Relaxed point defects in Tm5Pd2Pb (I4/mcm)

Each is one defect in a periodic cell, named by the atoms that it adds and removes. Nearby atoms may have rearranged, and its site needn't be the most stable one. Unless it was free, the lattice is the bulk crystal's, which may come from another functional.

One interstitial H atom (HPb2Pd4Tm10), relaxed in r2SCAN with the lattice free:
17
Lattice="-7.6782 0 0 0 -7.6782 0 3.8391 3.8391 6.6965" pbc="T T T"
Pd -2.785 -6.634 0.009
Pd -4.881 -1.051 0.009
Tm -5.031 -6.484 1.892
Tm -1.176 -5.025 1.872
Tm -6.49 -2.66 1.872
Tm -2.635 -1.202 1.892
Pb -3.833 -3.843 3.348
H -3.833 -0.004 3.348
Pb 0.006 -0.004 3.348
Tm -1.176 -2.66 4.823
Tm 2.647 -1.202 4.804
Tm -2.635 1.195 4.804
Tm 1.189 2.653 4.823
Pd -2.785 -1.051 6.686
Tm 0.006 -0.004 6.696
Pd 2.798 1.044 6.686
Tm -3.833 3.835 6.696
